Relaxed crystal structures

Hg2SiO4 (Pnma), relaxed in r2SCAN:
{"group": "Pnma", "cell": {"a": 10.857, "b": 7.767, "c": 5.363}, "sites": [["Hg", "8d", 0.1316, 0.0012, 0.2264], ["Si", "4c", 0.3932, 0.25, 0.2114], ["O", "4c", 0.0409, 0.25, 0.211], ["O", "4c", 0.376, 0.25, 0.9054], ["O", "8d", 0.1646, 0.5714, 0.8149]]}

Hg2GeO4 (Pnma), relaxed in r2SCAN:
{"group": "Pnma", "cell": {"a": 11.006, "b": 7.961, "c": 5.419}, "sites": [["Hg", "8d", 0.1336, 0.0012, 0.2101], ["Ge", "4c", 0.3971, 0.25, 0.1932], ["O", "4c", 0.0529, 0.25, 0.2191], ["O", "4c", 0.3806, 0.25, 0.8672], ["O", "8d", 0.1622, 0.5596, 0.7962]]}
